Relaxed crystal structures

SrZnB2O5 (P-1), relaxed in r2SCAN:
{"group": "P-1", "cell": {"a": 3.467, "b": 6.214, "c": 10.068, "alpha": 103.95, "beta": 91.79, "gamma": 92.56}, "sites": [["Sr", "2i", 0.7654, 0.2302, 0.3714], ["Zn", "2i", 0.2433, 0.3491, 0.0771], ["B", "2i", 0.6066, 0.6685, 0.3201], ["B", "2i", 0.2774, 0.879, 0.1589], ["O", "2i", 0.2373, 0.7009, 0.0478], ["O", "2i", 0.1786, 0.0887, 0.1678], ["O", "2i", 0.6428, 0.4789, 0.2232], ["O", "2i", 0.4365, 0.8517, 0.2859], ["O", "2i", 0.7247, 0.6907, 0.4523]]}
